Relaxed crystal structures

CuMg2GaTe4 (I-42m), relaxed in r2SCAN:
{"group": "I-42m", "cell": {"a": 6.227, "c": 12.578}, "sites": [["Cu", "2a", 0, 0, 0], ["Mg", "4d", 0, 0.5, 0.25], ["Ga", "2b", 0, 0, 0.5], ["Te", "8i", 0.2475, 0.2475, 0.1153]]}
